Relaxed structures from a DFT study of interstitial H in amorphous In-Ga-Zn oxide (In:Ga:Zn = 1:4:1)

They can include metastable forms and reference structures, such as a clean host or a free molecule. Learned potentials proposed many of the starting structures, and made any amorphous part.

A periodic cell (Ga48HIn12O102Zn12, charge +1), relaxed in r2SCAN:
175
Lattice="12.8 0 0 0 12.8 0 0 0 12.8" pbc="T T T"
O 8.567 12.759 0.02
O 4.73 4.457 0.12
O 7.438 4.587 0.145
O 5.538 12.733 0.195
O 0.008 3.943 0.332
Zn 11.931 5.72 0.274
O 8.528 9.835 0.342
O 11.116 10.757 0.27
Ga 5.572 1.745 0.437
O 11.833 1.259 0.615
O 9.58 2.984 0.606
O 2.554 6.099 0.574
Ga 1.77 10.745 0.554
In 7.065 11.325 0.609
Zn 1.574 7.734 1.022
Ga 2.744 0.902 1.184
O 10.295 5.604 1.219
Zn 8.816 1.334 1.28
O 10.817 8.364 1.317
Ga 4.335 8.82 1.329
Zn 1.357 4.699 1.438
O 7.879 6.842 1.539
O 6.905 2.185 1.633
O 2.594 9.285 1.646
Ga 9.892 10.01 1.623
O 2.918 11.948 1.637
O 5.765 9.959 1.748
O 4.264 1.77 1.793
Ga 7.118 4.088 1.919
In 4.179 5.449 1.868
O 0.279 6.499 1.857
Ga 10.108 3.997 2.053
Ga 9.603 7.164 2.112
O 4.964 7.313 2.138
O 1.543 1.877 2.198
Ga 12.513 1.788 2.252
O 0.544 11.167 2.371
Zn 6.787 8.044 2.525
O 7.168 12.086 2.61
O 11.579 3.279 2.941
O 2.574 4.43 2.927
O 8.817 8.882 2.934
O 10.149 11.304 2.949
O 5.668 4.486 2.991
O 9.364 1.216 3.136
O 8.559 4.132 3.068
In 5.675 0.958 3.196
Ga 2.129 11.551 3.258
Ga 12.339 7.012 3.439
Ga 11.903 11.493 3.455
Ga 6.083 10.674 3.571
O 12.114 0.622 3.664
O 10.519 6.646 3.741
O 0.088 8.676 3.967
Ga 8.486 12.5 3.959
In 2.582 2.477 4.074
O 4.927 12.013 4.102
O 6.172 8.899 4.176
O 3.065 7.371 4.419
O 2.808 10.284 4.395
Ga 10.649 1.32 4.494
Zn 8.295 2.841 4.481
Zn 2.243 5.63 4.495
O 2.191 0.169 4.571
O 7.236 1.16 4.625
O 4.633 2.289 4.583
Zn 12.248 4.116 4.562
Ga 1.875 8.741 4.582
Ga 8.805 9.425 4.681
Ga 5.181 4.199 4.784
O 0.307 5.891 4.75
O 7.697 10.952 4.865
O 0.851 2.895 5.128
O 12.614 11.174 5.15
O 10.133 2.808 5.415
O 5.844 5.94 5.445
In 4.924 7.821 5.385
O 10.448 9.823 5.377
O 9.727 0.027 5.508
O 3.421 4.41 5.524
Ga 9.901 6.713 5.491
O 6.744 3.558 5.743
O 8.441 7.819 5.658
Ga 12.174 9.296 5.748
In 3.733 11.639 5.832
Ga 0.868 12.531 5.853
O 9.069 5.196 6.16
In 6.022 1.59 6.333
O 1.09 8.707 6.299
Ga 7.231 5.239 6.399
O 11.351 7.415 6.412
O 5.302 10.331 6.383
O 11.923 4.436 6.601
Ga 12.699 6.154 6.819
Ga 7.005 11.074 6.829
O 0.02 0.906 6.93
Ga 0.274 2.761 6.914
Zn 10.297 11.031 6.924
O 4.357 0.479 6.993
O 1.928 11.494 7.003
Ga 10.076 3.744 7.064
O 3.796 8.276 7.144
O 7.322 0.051 7.163
Ga 9.056 0.69 7.169
O 1.748 6.176 7.201
Ga 2.983 4.735 7.317
O 8.533 10.073 7.28
Ga 8.029 8.336 7.438
O 6.291 7.867 7.638
Ga 2.08 7.968 7.674
O 11.95 9.987 7.723
O 8.749 2.422 7.798
O 1.744 3.405 7.895
Ga 5.114 9.331 8.035
O 10.227 12.517 8.168
O 11.624 2.592 8.323
O 4.384 5.098 8.321
O 7.268 5.273 8.306
Ga 0.879 10.69 8.291
O 5.855 2.215 8.427
O 9.138 7.454 8.6
O 6.333 10.611 8.62
Ga 4.457 0.975 8.742
H 6.491 4.801 8.667
O 10.106 4.806 8.657
O 12.569 7.002 8.668
In 11.033 8.363 8.756
Zn 5.169 6.676 8.941
In 11.903 0.591 9.037
O 1.753 9.232 9.017
Ga 7.499 2.244 9.272
Ga 8.766 5.811 9.412
O 0.575 12.006 9.516
O 2.975 1.627 9.622
Ga 11.398 3.928 9.577
Ga 1.543 3.167 9.741
O 4.638 8.585 9.723
O 7.811 0.595 10.03
O 0.256 4.58 9.962
Ga 6.763 11.737 9.964
O 5.034 12.609 10.05
Ga 0.537 6.381 10.239
O 2.293 6.9 10.405
O 7.726 3.559 10.55
O 8.477 11.031 10.481
O 0.419 1.909 10.663
O 10.467 8.972 10.696
O 5.59 5.828 10.751
Zn 1.599 0.114 10.905
In 2.699 8.952 10.899
O 10.957 0.187 11.01
O 2.721 3.89 10.987
O 10.71 3.301 11.136
Ga 9.167 12.651 11.09
Ga 3.683 2.374 11.191
O 9.092 5.764 11.2
O 7.435 8.156 11.208
Ga 5.738 8.842 11.212
Ga 8.793 9.452 11.334
O 5.485 2.44 11.519
O 5.983 10.675 11.514
Ga 6.146 4.264 11.61
In 3.606 5.748 11.58
O 12.306 6.897 11.648
O 3.011 10.891 11.722
Ga 4.473 11.963 11.709
Ga 9.067 3.973 11.898
Ga 12.142 2.582 12.102
O 3.061 0.923 12.162
O 4.339 8.295 12.302
In 11.8 8.86 12.31
O 1.062 9.157 12.397
Zn 7.843 6.651 12.452
O 0.809 12.139 12.518
Ga 11.813 12.345 12.572

A periodic cell (Ga48HIn12O102Zn12, charge +1), relaxed in HSE06:
175
Lattice="12.8 0 0 0 12.8 0 0 0 12.8" pbc="T T T"
O 8.54 12.772 0.009
O 4.725 4.461 0.127
O 7.43 4.585 0.146
O 5.524 12.718 0.189
O 0.012 3.951 0.338
Zn 11.932 5.731 0.285
O 8.529 9.867 0.349
O 11.117 10.762 0.263
Ga 5.561 1.724 0.438
Ga 1.786 10.742 0.539
O 11.853 1.261 0.604
O 9.57 2.989 0.598
O 2.568 6.103 0.575
In 7.059 11.333 0.618
Zn 1.58 7.738 1.012
Ga 2.737 0.9 1.184
O 10.302 5.609 1.236
Zn 8.792 1.345 1.274
O 10.809 8.373 1.305
Ga 4.343 8.822 1.32
Zn 1.365 4.72 1.437
O 7.892 6.862 1.53
O 6.884 2.181 1.63
O 2.605 9.29 1.627
Ga 9.897 10.015 1.622
O 2.897 11.95 1.637
O 4.263 1.746 1.795
O 5.771 9.958 1.751
Ga 7.106 4.074 1.913
In 4.187 5.451 1.863
O 0.286 6.512 1.865
Ga 10.101 3.997 2.045
Ga 9.607 7.173 2.113
O 4.961 7.312 2.127
Ga 12.509 1.787 2.249
O 1.54 1.87 2.206
O 0.536 11.163 2.387
Zn 6.787 8.049 2.523
O 7.147 12.094 2.614
O 11.567 3.269 2.937
O 2.587 4.431 2.924
O 8.822 8.882 2.939
O 5.667 4.493 2.993
O 10.158 11.287 2.956
O 9.339 1.206 3.131
O 8.549 4.117 3.051
In 5.653 0.954 3.205
Ga 2.117 11.553 3.259
Ga 12.344 7.005 3.451
Ga 11.902 11.495 3.468
Ga 6.076 10.671 3.574
O 12.093 0.626 3.655
O 10.523 6.66 3.743
O 0.093 8.663 3.986
Ga 8.454 12.512 3.968
In 2.575 2.479 4.066
O 4.923 12.009 4.106
O 6.145 8.898 4.176
O 3.056 7.377 4.425
O 2.8 10.293 4.396
Ga 10.625 1.32 4.474
Zn 8.284 2.846 4.48
Zn 2.24 5.629 4.49
O 2.183 0.163 4.573
O 7.209 1.171 4.62
O 4.612 2.297 4.577
Zn 12.254 4.098 4.565
Ga 1.876 8.752 4.587
O 0.304 5.872 4.747
Ga 8.821 9.438 4.676
Ga 5.175 4.201 4.782
O 7.693 10.947 4.855
O 0.866 2.893 5.136
O 12.605 11.178 5.165
O 10.126 2.805 5.41
O 5.851 5.941 5.446
In 4.916 7.8 5.366
O 10.455 9.815 5.393
O 9.706 0.04 5.495
O 3.427 4.431 5.53
Ga 9.906 6.722 5.489
O 6.731 3.558 5.745
O 8.457 7.835 5.66
Ga 12.177 9.286 5.755
In 3.733 11.641 5.829
Ga 0.874 12.522 5.862
O 9.068 5.204 6.156
In 6.016 1.591 6.333
O 1.103 8.729 6.306
Ga 7.229 5.234 6.401
O 11.369 7.403 6.399
O 5.299 10.349 6.396
O 11.927 4.422 6.611
Ga 12.693 6.142 6.836
Ga 7.001 11.082 6.829
O 0.047 0.905 6.94
Ga 0.288 2.754 6.922
Zn 10.3 11.015 6.94
O 4.362 0.479 6.987
O 1.937 11.487 7.006
O 7.325 0.057 7.141
Ga 10.072 3.748 7.051
O 3.823 8.264 7.132
Ga 9.058 0.691 7.161
O 1.74 6.188 7.214
Ga 2.982 4.748 7.317
O 8.525 10.082 7.275
Ga 8.045 8.343 7.435
O 6.317 7.869 7.662
Ga 2.103 7.978 7.655
O 11.955 9.969 7.744
O 8.76 2.418 7.797
O 1.746 3.421 7.904
Ga 5.137 9.324 8.027
O 10.24 12.526 8.146
O 11.65 2.577 8.337
O 4.386 5.112 8.309
O 7.287 5.267 8.303
Ga 0.888 10.681 8.293
O 5.863 2.2 8.42
O 9.165 7.462 8.591
O 6.336 10.619 8.618
Ga 4.46 0.969 8.736
H 6.502 4.829 8.678
O 10.11 4.787 8.653
O 12.542 6.982 8.685
In 11.048 8.367 8.791
In 11.903 0.581 9.03
Zn 5.164 6.682 8.953
O 1.767 9.221 9.012
Ga 7.504 2.234 9.265
Ga 8.789 5.82 9.392
O 0.573 12.008 9.501
O 2.984 1.627 9.615
Ga 11.402 3.913 9.575
Ga 1.538 3.174 9.744
O 4.645 8.591 9.718
O 7.822 0.584 10.013
O 0.251 4.581 9.972
Ga 6.772 11.735 9.961
O 5.041 12.609 10.045
Ga 0.531 6.381 10.249
O 2.287 6.897 10.434
O 8.483 11.029 10.484
O 7.71 3.525 10.565
O 0.429 1.918 10.673
O 10.468 8.973 10.715
O 5.571 5.809 10.756
Zn 1.587 0.122 10.904
In 2.704 8.944 10.898
O 10.954 0.178 11.004
O 2.727 3.884 10.979
O 10.717 3.305 11.139
Ga 9.164 12.648 11.093
Ga 3.674 2.364 11.186
O 9.073 5.743 11.181
O 7.439 8.168 11.224
Ga 5.744 8.85 11.206
Ga 8.794 9.462 11.35
O 5.465 2.44 11.538
O 5.994 10.678 11.507
Ga 6.138 4.255 11.62
In 3.598 5.728 11.583
O 12.308 6.91 11.656
O 3.019 10.884 11.71
Ga 4.482 11.947 11.693
Ga 9.056 3.958 11.882
Ga 12.152 2.596 12.104
O 3.046 0.931 12.166
O 4.348 8.317 12.294
In 11.804 8.87 12.318
Zn 7.847 6.641 12.447
O 1.063 9.159 12.387
O 0.808 12.121 12.508
Ga 11.818 12.346 12.563

A periodic cell (Ga48HIn12O102Zn12, charge -1), relaxed in r2SCAN:
175
Lattice="12.8 0 0 0 12.8 0 0 0 12.8" pbc="T T T"
O 8.591 12.798 0.031
O 7.584 4.619 0.181
Zn 11.959 5.665 0.299
O 2.721 5.869 0.288
O 8.499 9.91 0.339
O 11.133 10.738 0.253
O 5.514 0.113 0.371
O 0.033 3.893 0.401
Ga 5.28 2.022 0.455
O 5.118 4.004 0.49
Ga 1.82 10.701 0.466
O 11.842 1.206 0.623
O 9.649 2.956 0.61
In 7.037 11.446 0.62
Zn 1.753 7.597 0.793
Ga 2.685 0.861 1.105
Zn 8.68 1.402 1.287
O 10.342 5.563 1.285
O 10.825 8.359 1.317
Ga 4.355 8.849 1.317
Zn 1.468 4.656 1.365
O 7.904 6.925 1.447
O 2.58 9.209 1.615
Ga 9.867 10.004 1.595
O 2.897 11.9 1.59
O 6.8 2.169 1.68
O 5.783 9.979 1.747
In 4.246 5.411 1.766
O 0.408 6.49 1.776
Ga 6.992 4.053 1.901
O 4.077 1.76 2
O 1.474 1.861 2.116
Ga 10.045 3.957 2.103
Ga 9.607 7.154 2.092
O 4.959 7.294 2.074
Ga 12.471 1.754 2.264
O 0.51 11.173 2.325
Zn 6.78 8.034 2.486
O 7.194 12.087 2.644
O 2.639 4.466 2.909
O 8.823 8.871 2.934
O 10.14 11.283 2.911
O 11.509 3.193 3.025
O 9.346 1.199 3.127
O 8.48 4.088 3.071
O 5.681 4.597 3.123
In 5.682 0.982 3.203
Ga 2.111 11.503 3.189
Ga 12.402 6.995 3.352
Ga 11.864 11.42 3.4
Ga 6.117 10.665 3.554
O 10.562 6.67 3.717
O 12.139 0.602 3.758
In 2.694 2.434 3.863
O 0.116 8.645 3.969
O 4.914 11.991 4.01
Ga 8.416 12.563 4.028
O 6.195 8.876 4.147
O 2.185 0.161 4.45
O 2.772 10.291 4.395
Ga 10.604 1.349 4.479
Zn 12.415 4.11 4.479
Zn 2.337 5.628 4.52
O 3.129 7.394 4.492
Zn 8.204 2.879 4.568
Ga 1.893 8.716 4.613
O 7.18 1.176 4.696
O 4.642 2.344 4.693
O 0.377 5.886 4.665
Ga 8.78 9.431 4.67
Ga 5.231 4.268 4.903
O 7.69 10.962 4.893
O 1.03 2.918 5.066
O 12.584 11.147 5.088
O 10.419 9.824 5.384
O 9.708 0.023 5.507
O 10.043 2.74 5.502
Ga 9.913 6.719 5.462
In 5.009 7.857 5.489
Ga 0.652 12.721 5.497
O 5.938 5.978 5.627
O 3.535 4.591 5.703
O 8.465 7.84 5.688
Ga 12.139 9.258 5.719
In 3.776 11.616 5.722
O 6.743 3.554 5.899
O 9.148 5.183 6.158
O 1.094 8.839 6.328
O 5.356 10.307 6.347
O 11.397 7.408 6.35
In 5.865 1.621 6.537
O 11.998 4.396 6.529
Ga 7.318 5.214 6.578
O 0.005 0.99 6.794
Ga 12.671 6.136 6.836
Ga 0.394 2.803 6.865
Ga 6.988 11.143 6.867
Zn 10.235 11.054 6.92
O 1.683 11.66 6.919
O 4.327 0.302 7.05
Ga 10.149 3.749 7.097
O 3.764 8.416 7.127
O 7.318 0.137 7.185
Ga 9.05 0.779 7.154
O 1.697 6.238 7.18
O 8.489 10.121 7.349
Ga 2.972 4.842 7.447
Ga 8.039 8.359 7.47
H 1.88 12.416 7.503
Ga 2.094 8 7.668
O 6.282 7.984 7.731
O 11.858 9.963 7.715
O 8.778 2.49 7.856
O 1.818 3.411 7.918
Ga 5.045 9.441 8.101
O 10.238 12.582 8.127
O 11.727 2.624 8.341
Ga 0.732 10.634 8.294
O 7.326 5.429 8.396
O 5.781 2.398 8.629
O 9.187 7.489 8.6
O 6.215 10.844 8.635
O 10.26 4.831 8.674
O 4.012 5.524 8.731
O 12.456 6.878 8.699
In 11.037 8.36 8.826
Ga 3.819 12.302 8.754
Zn 5.687 6.408 8.934
In 11.887 0.635 9.049
O 1.605 9.193 9.021
Ga 7.518 2.375 9.31
O 2.854 1.229 9.429
Ga 8.841 5.786 9.401
O 0.539 12.026 9.441
Ga 11.578 3.961 9.606
Ga 1.747 2.923 9.769
O 4.624 8.747 9.776
O 7.856 0.69 10.02
Ga 4.495 2.045 10.049
Ga 6.758 11.891 10.015
O 0.479 4.518 10.056
O 5.058 0.074 10.175
Ga 0.521 6.36 10.257
O 2.221 6.98 10.441
O 8.483 11.103 10.464
O 3.274 3.518 10.595
O 7.908 3.648 10.569
O 0.447 1.876 10.704
O 10.478 9.025 10.735
In 2.762 9.019 10.836
Zn 1.713 0.145 10.87
O 10.966 0.22 11.011
In 3.585 5.533 11.022
O 5.674 5.767 10.956
Ga 9.169 12.719 11.101
O 10.831 3.399 11.172
O 9.179 5.858 11.204
O 7.411 8.262 11.173
Ga 5.734 9.018 11.235
Ga 8.79 9.529 11.337
O 5.701 2.404 11.443
O 5.998 10.857 11.55
Ga 6.291 4.169 11.668
O 12.272 6.855 11.664
O 3.088 10.906 11.758
Ga 9.186 4.064 11.944
Ga 4.422 12.187 11.869
Ga 12.182 2.551 12.133
O 3.176 0.908 12.156
O 4.377 8.416 12.312
In 11.829 8.836 12.328
O 1.097 9.119 12.33
Zn 7.792 6.685 12.357
O 0.831 12.094 12.427
Ga 11.842 12.317 12.54

A periodic cell (Ga48HIn12O102Zn12, charge -1), relaxed in HSE06:
175
Lattice="12.8 0 0 0 12.8 0 0 0 12.8" pbc="T T T"
O 8.566 0.009 0.023
O 7.603 4.619 0.172
O 11.135 10.745 0.248
Zn 11.96 5.675 0.311
O 2.752 5.862 0.291
O 8.5 9.939 0.346
O 5.504 0.101 0.365
O 0.047 3.905 0.391
Ga 5.288 2.003 0.468
Ga 1.834 10.698 0.456
O 11.866 1.21 0.611
O 9.651 2.954 0.6
O 5.188 4.006 0.555
In 7.029 11.453 0.628
Zn 1.762 7.598 0.782
Ga 2.685 0.856 1.108
Zn 8.674 1.406 1.288
O 10.349 5.569 1.303
O 10.817 8.369 1.307
Ga 4.365 8.849 1.305
Zn 1.481 4.674 1.355
O 7.919 6.946 1.437
O 2.594 9.211 1.596
Ga 9.87 10.009 1.595
O 2.884 11.901 1.593
O 6.791 2.149 1.694
O 5.788 9.977 1.748
In 4.255 5.414 1.777
O 0.416 6.504 1.775
Ga 6.955 4.041 1.88
O 4.079 1.75 1.994
O 1.475 1.852 2.124
Ga 10.03 3.958 2.091
Ga 9.612 7.164 2.094
O 4.96 7.294 2.061
Ga 12.468 1.756 2.261
O 0.511 11.167 2.34
Zn 6.781 8.04 2.482
O 7.176 12.089 2.65
O 2.65 4.463 2.904
O 8.825 8.872 2.941
O 10.153 11.263 2.919
O 11.503 3.195 3.006
O 8.458 4.07 3.041
O 9.325 1.188 3.133
O 5.681 4.613 3.142
In 5.663 0.979 3.214
Ga 2.106 11.508 3.193
Ga 12.409 6.988 3.358
Ga 11.869 11.429 3.406
Ga 6.113 10.661 3.555
O 12.119 0.607 3.745
O 10.567 6.689 3.717
In 2.683 2.437 3.861
O 0.124 8.633 3.981
O 4.912 11.987 4.013
Ga 8.384 12.575 4.041
O 6.166 8.875 4.147
O 2.768 10.303 4.402
O 2.174 0.159 4.452
Ga 10.588 1.34 4.472
Zn 12.406 4.095 4.481
Zn 2.329 5.623 4.515
O 3.118 7.398 4.494
Zn 8.196 2.88 4.553
O 0.373 5.865 4.647
Ga 1.896 8.727 4.614
O 7.154 1.184 4.696
O 4.621 2.353 4.686
Ga 8.799 9.444 4.667
Ga 5.222 4.271 4.908
O 7.688 10.957 4.886
O 1.038 2.923 5.068
O 12.573 11.152 5.095
O 10.429 9.814 5.402
O 9.686 0.035 5.506
O 10.048 2.75 5.481
Ga 9.918 6.729 5.459
In 4.997 7.84 5.469
Ga 0.66 12.707 5.512
O 5.938 5.981 5.641
O 3.536 4.611 5.714
O 8.478 7.853 5.688
Ga 12.146 9.247 5.719
In 3.785 11.617 5.723
O 6.73 3.554 5.9
O 9.149 5.191 6.15
O 11.413 7.397 6.338
O 1.104 8.857 6.329
O 5.357 10.319 6.358
In 5.861 1.623 6.536
O 12.004 4.389 6.543
Ga 7.321 5.211 6.57
O 0.012 0.992 6.785
Ga 0.403 2.796 6.865
Ga 12.656 6.128 6.872
Zn 10.242 11.038 6.937
Ga 6.984 11.147 6.874
O 1.678 11.657 6.926
O 4.332 0.311 7.032
Ga 10.145 3.747 7.08
O 3.788 8.398 7.118
O 7.314 0.14 7.171
Ga 9.046 0.768 7.156
O 1.681 6.252 7.193
O 8.485 10.126 7.341
Ga 2.958 4.855 7.449
Ga 8.047 8.366 7.465
H 1.879 12.403 7.515
Ga 2.11 8.012 7.649
O 11.864 9.947 7.739
O 8.784 2.48 7.847
O 6.303 7.986 7.76
O 1.813 3.422 7.92
Ga 5.06 9.435 8.097
O 10.246 12.584 8.116
O 11.739 2.604 8.347
Ga 0.741 10.628 8.3
O 7.346 5.429 8.387
O 5.785 2.391 8.632
O 9.211 7.499 8.585
O 6.223 10.845 8.637
O 10.262 4.808 8.662
O 3.998 5.544 8.726
O 12.431 6.878 8.719
Ga 3.821 12.294 8.743
Zn 5.696 6.381 8.926
In 11.043 8.373 8.861
O 1.619 9.185 9.014
In 11.88 0.627 9.05
Ga 7.522 2.359 9.3
O 2.858 1.245 9.432
Ga 8.866 5.8 9.372
O 0.531 12.031 9.428
Ga 11.58 3.942 9.598
Ga 1.75 2.925 9.768
O 4.619 8.777 9.777
O 7.857 0.677 10.012
Ga 4.492 2.044 10.048
O 0.469 4.525 10.048
Ga 6.756 11.886 10.02
O 5.056 0.075 10.175
Ga 0.511 6.361 10.269
O 2.209 6.979 10.475
O 8.485 11.101 10.469
O 3.27 3.532 10.588
O 7.892 3.602 10.584
O 0.452 1.887 10.706
In 2.766 9.02 10.833
O 10.475 9.024 10.756
Zn 1.705 0.152 10.867
O 10.958 0.21 11.007
In 3.579 5.536 11.006
O 5.656 5.735 10.953
Ga 9.163 12.714 11.106
O 10.837 3.396 11.168
O 9.171 5.834 11.174
O 7.412 8.272 11.19
Ga 5.737 9.029 11.229
Ga 8.787 9.539 11.354
O 5.657 2.418 11.466
O 6.005 10.862 11.552
Ga 6.299 4.161 11.677
O 12.27 6.869 11.673
O 3.096 10.897 11.757
Ga 9.181 4.044 11.924
Ga 4.416 12.19 11.859
Ga 12.193 2.565 12.133
O 3.164 0.897 12.16
O 4.384 8.425 12.303
In 11.834 8.847 12.339
O 1.096 9.121 12.323
Zn 7.816 6.677 12.352
O 0.829 12.075 12.417
Ga 11.848 12.319 12.531

A periodic cell (Ga48HIn12O102Zn12, charge -1), relaxed in r2SCAN:
175
Lattice="12.8 0 0 0 12.8 0 0 0 12.8" pbc="T T T"
O 8.551 0.027 0.077
O 7.452 4.578 0.212
O 5.465 0.114 0.279
O 0.035 3.937 0.335
Zn 11.955 5.695 0.277
O 8.45 9.904 0.349
O 11.099 10.767 0.312
O 4.879 3.912 0.381
O 2.719 5.976 0.361
O 11.769 1.281 0.59
Ga 5.38 2.004 0.57
Ga 1.672 10.709 0.599
In 7.001 11.447 0.643
O 9.577 2.985 0.677
Zn 1.708 7.63 0.87
Ga 2.663 0.837 1.182
O 10.315 5.573 1.218
O 10.77 8.367 1.296
Ga 4.349 8.839 1.321
Zn 8.811 1.349 1.413
Zn 1.461 4.655 1.362
O 7.884 6.883 1.458
O 2.583 9.207 1.641
Ga 9.805 9.983 1.617
O 2.904 11.879 1.594
O 6.841 2.185 1.746
In 4.256 5.384 1.761
O 0.383 6.463 1.774
O 5.744 10.001 1.785
O 4.104 1.688 2.021
Ga 7.133 4.075 1.993
O 5.005 7.276 2.007
O 1.466 1.885 2.115
Ga 10.14 3.995 2.121
Ga 9.597 7.131 2.076
Ga 12.437 1.792 2.227
O 0.579 11.024 2.307
Zn 6.791 8.038 2.511
O 7.174 12.098 2.655
O 2.657 4.426 2.897
O 8.774 8.84 2.946
O 10.104 11.253 2.933
O 11.651 3.316 2.977
O 8.589 4.132 3.122
O 5.719 4.597 3.072
In 5.699 0.936 3.247
Ga 2.151 11.468 3.229
O 9.435 1.206 3.263
Ga 11.885 11.418 3.307
Ga 12.409 6.914 3.381
O 12.072 0.507 3.485
Ga 6.08 10.657 3.616
O 10.56 6.638 3.685
In 2.69 2.398 3.891
O 0.131 8.587 3.913
Ga 8.513 12.499 4.006
O 4.914 11.998 4.135
O 6.13 8.857 4.177
O 3.101 7.326 4.383
O 2.842 10.247 4.391
O 2.179 0.138 4.453
Zn 8.406 2.743 4.485
Zn 2.316 5.543 4.533
Ga 1.907 8.69 4.533
O 4.679 2.369 4.648
Zn 12.429 4 4.624
O 7.241 1.117 4.676
O 0.38 5.825 4.688
Ga 8.791 9.394 4.694
Ga 10.865 1.159 4.78
Ga 5.281 4.26 4.872
O 7.671 10.914 4.87
O 12.62 11.093 4.988
O 1.172 2.948 5.206
O 10.451 9.779 5.337
Ga 9.947 6.686 5.445
In 4.934 7.731 5.396
O 10.107 2.688 5.493
O 6.008 5.954 5.577
Ga 0.733 12.572 5.63
O 9.682 12.705 5.587
O 3.62 4.663 5.733
O 8.475 7.783 5.674
Ga 12.177 9.237 5.658
O 6.83 3.543 5.784
In 3.684 11.646 5.845
O 12.284 1.027 6.093
O 9.203 5.152 6.14
O 11.426 7.395 6.313
O 1.13 8.818 6.252
In 6.043 1.606 6.357
O 5.281 10.367 6.447
Ga 7.388 5.17 6.522
O 12.015 4.371 6.584
Ga 12.681 6.106 6.843
Ga 7.001 11.07 6.872
Zn 10.292 11.057 6.855
O 1.77 11.695 6.921
O 4.353 0.479 6.984
Ga 0.465 2.538 6.956
Ga 10.194 3.684 7.074
O 3.82 8.282 7.102
O 7.32 0.045 7.224
O 1.708 6.282 7.194
O 8.547 10.058 7.247
Ga 9.058 0.693 7.255
Ga 2.984 4.904 7.458
Ga 8.051 8.315 7.451
Ga 2.097 8.048 7.629
O 11.924 10.008 7.658
O 6.326 7.858 7.781
O 8.732 2.427 7.856
H 0.922 1.305 7.983
O 1.784 3.58 7.955
Ga 5.119 9.296 8.072
Ga 0.817 10.752 8.196
O 10.299 12.529 8.185
O 11.565 2.565 8.301
O 5.812 2.253 8.425
O 7.338 5.328 8.366
O 10.181 4.819 8.643
O 9.204 7.502 8.614
Ga 4.435 0.991 8.727
O 12.46 6.994 8.668
O 6.391 10.575 8.666
In 11.03 8.462 8.783
O 3.996 5.424 8.857
Zn 5.699 6.247 8.91
O 1.733 9.328 8.93
In 11.912 0.641 9.156
Ga 7.46 2.31 9.288
Ga 8.823 5.815 9.371
O 0.511 11.948 9.545
O 2.955 1.625 9.619
Ga 11.411 3.896 9.586
Ga 1.535 3.13 9.737
O 4.528 8.83 9.765
O 7.779 0.633 10.027
O 0.25 4.581 10.014
Ga 6.739 11.789 9.954
O 4.996 12.615 10.025
Ga 0.427 6.406 10.233
O 2.123 7.058 10.431
O 8.454 11.088 10.513
O 0.381 1.907 10.669
O 7.756 3.501 10.655
O 10.439 9.046 10.726
In 2.669 9.092 10.842
Zn 1.651 12.728 10.925
O 10.902 0.203 11.039
O 5.643 5.762 11
O 2.676 3.837 11.061
In 3.546 5.745 11.13
Ga 9.102 12.718 11.135
Ga 3.696 2.349 11.172
O 10.711 3.337 11.173
O 9.046 5.782 11.19
O 7.358 8.237 11.186
Ga 5.684 8.993 11.194
Ga 8.744 9.5 11.349
O 5.496 2.342 11.415
O 5.968 10.815 11.579
O 2.939 11.061 11.629
Ga 6.187 4.116 11.677
O 12.219 6.912 11.66
Ga 4.461 12.094 11.755
Ga 9.084 4.012 11.967
Ga 12.149 2.596 12.106
O 3.031 0.947 12.181
O 4.296 8.469 12.288
In 11.777 8.875 12.328
Zn 7.703 6.647 12.37
O 1.049 9.175 12.373
O 0.759 12.163 12.572
Ga 11.758 12.364 12.585
